Relaxed point defects in CuAl7Zr4 (P2/m)

Each is one defect in a periodic cell, named by the atoms that it adds and removes. Nearby atoms may have rearranged, and its site needn't be the most stable one. Unless it was free, the lattice is the bulk crystal's, which may come from another functional.

One Zr vacancy (Al28Cu4Zr15), relaxed in r2SCAN:
47
Lattice="-5.1475 5.2974 -7.4144 -10.2949 0 -14.8288 -10.4883 0 0.0613" pbc="T T T"
Al -18.111 2.655 -18.5
Al -15.491 2.658 -18.516
Al -16.761 1.314 -16.58
Al -16.751 3.985 -16.579
Al -11.515 3.959 -16.573
Al -22.003 1.303 -16.548
Zr -14.179 2.661 -15.756
Zr -19.438 2.647 -15.715
Zr -11.645 2.651 -13.876
Zr -16.89 2.546 -13.783
Al -9.123 1.324 -13.059
Al -14.274 1.323 -13.028
Al -14.327 3.985 -13.013
Al -9.068 3.986 -13.039
Zr -11.653 0 -12.018
Al -12.964 2.642 -11.086
Al -10.343 2.64 -11.102
Al -15.575 2.698 -11.051
Al -7.731 2.701 -11.098
Zr -8.915 0 -10.28
Zr -14.377 0 -10.232
Al -11.604 1.312 -9.165
Al -6.367 1.338 -9.158
Al -11.614 3.983 -9.166
Al -16.855 3.994 -9.133
Zr -9.032 2.636 -8.341
Zr -14.291 2.651 -8.301
Al -13.012 0 -7.372
Cu -10.396 0 -7.386
Al -7.777 0 -7.401
Cu -5.141 0 -7.398
Zr -6.497 2.646 -6.462
Zr -11.743 2.752 -6.369
Al -9.179 1.313 -5.598
Al -3.921 1.312 -5.625
Al -9.126 3.975 -5.614
Al -3.976 3.974 -5.644
Zr -11.751 0 -4.576
Zr -6.505 0 -4.604
Al -2.583 2.597 -3.684
Al -10.427 2.599 -3.636
Zr -9.132 0 -2.754
Zr -3.884 0 -2.781
Al -7.918 0 -0.001
Cu -5.202 0 -0.021
Al -2.615 0 0.009
Cu -0.018 0 -0.008

One Cu vacancy (Al28Cu3Zr16), relaxed in r2SCAN:
47
Lattice="-5.1475 5.2974 -7.4144 -10.2949 0 -14.8288 -10.4883 0 0.0613" pbc="T T T"
Al -15.485 2.649 -18.519
Al -16.749 1.311 -16.59
Al -22.008 3.988 -16.561
Al -16.758 3.986 -16.591
Al -21.952 1.306 -16.513
Zr -14.184 2.646 -15.744
Zr -19.422 2.682 -15.731
Al -12.911 0 -14.798
Zr -16.894 2.646 -13.852
Zr -11.656 2.682 -13.866
Al -9.126 1.306 -13.083
Al -14.329 1.311 -13.006
Al -14.32 3.986 -13.005
Al -9.07 3.988 -13.036
Zr -16.911 0 -11.996
Zr -11.668 0 -11.996
Al -15.593 2.649 -11.078
Al -12.965 2.649 -11.091
Al -10.337 2.648 -11.104
Al -7.721 2.649 -11.122
Zr -14.275 0 -10.161
Zr -9.036 0 -10.196
Al -11.611 1.311 -9.177
Al -11.602 3.987 -9.176
Al -16.861 1.31 -9.146
Al -16.805 3.991 -9.099
Zr -14.275 2.616 -8.316
Zr -9.037 2.652 -8.33
Al -13.012 0 -7.368
Cu -10.392 0 -7.384
Al -7.771 0 -7.399
Cu -5.147 0 -7.414
Zr -6.508 2.616 -6.451
Zr -11.747 2.652 -6.437
Al -3.978 3.991 -5.669
Al -9.173 1.311 -5.591
Al -3.922 1.31 -5.621
Al -9.181 3.987 -5.592
Zr -11.747 0 -4.571
Zr -6.508 0 -4.606
Al -10.446 2.648 -3.663
Al -7.818 2.649 -3.677
Al -2.574 2.649 -3.707
Zr -9.115 0 -2.772
Zr -3.872 0 -2.771
Al -7.872 0 0.03
Cu -5.244 0 0.031

One Al vacancy (Al27Cu4Zr16, net moment 7.7 μB), relaxed in r2SCAN:
47
Lattice="-5.1475 5.2974 -7.4144 -10.2949 0 -14.8288 -10.4883 0 0.0613" pbc="T T T"
Zr -22.035 5.269 -19.407
Al -20.737 2.649 -18.488
Zr -14.191 5.269 -17.603
Al -16.758 1.304 -16.595
Al -16.758 3.993 -16.595
Al -21.998 1.311 -16.547
Al -21.998 3.986 -16.547
Zr -19.423 2.649 -15.697
Zr -14.191 2.649 -15.746
Al -12.91 0.009 -14.809
Al -12.91 5.288 -14.809
Zr -16.877 2.649 -13.894
Zr -11.627 2.649 -13.87
Al -14.316 1.317 -13.004
Al -9.024 1.32 -12.996
Al -14.316 3.98 -13.004
Al -9.024 3.977 -12.996
Zr -11.643 0.003 -12.012
Zr -11.643 5.294 -12.012
Al -15.704 2.649 -11.119
Al -12.965 2.649 -11.091
Al -10.227 2.649 -11.063
Zr -14.288 0.003 -10.17
Zr -14.288 5.294 -10.17
Al -16.907 1.32 -9.186
Al -11.615 1.317 -9.178
Al -16.907 3.977 -9.186
Al -11.615 3.98 -9.178
Zr -14.304 2.649 -8.312
Zr -9.054 2.649 -8.288
Al -13.02 0.009 -7.373
Cu -10.392 0 -7.384
Cu -5.147 0 -7.414
Al -13.02 5.288 -7.373
Zr -6.507 2.649 -6.485
Zr -11.74 2.649 -6.436
Al -9.173 1.304 -5.587
Al -3.932 1.311 -5.635
Al -9.173 3.993 -5.587
Al -3.932 3.986 -5.635
Zr -11.74 0.028 -4.579
Al -7.818 2.649 -3.677
Al -5.194 2.649 -3.694
Al -2.574 2.649 -3.707
Zr -3.896 0.028 -2.775
Cu -5.244 0 0.031
Cu 0 0 0
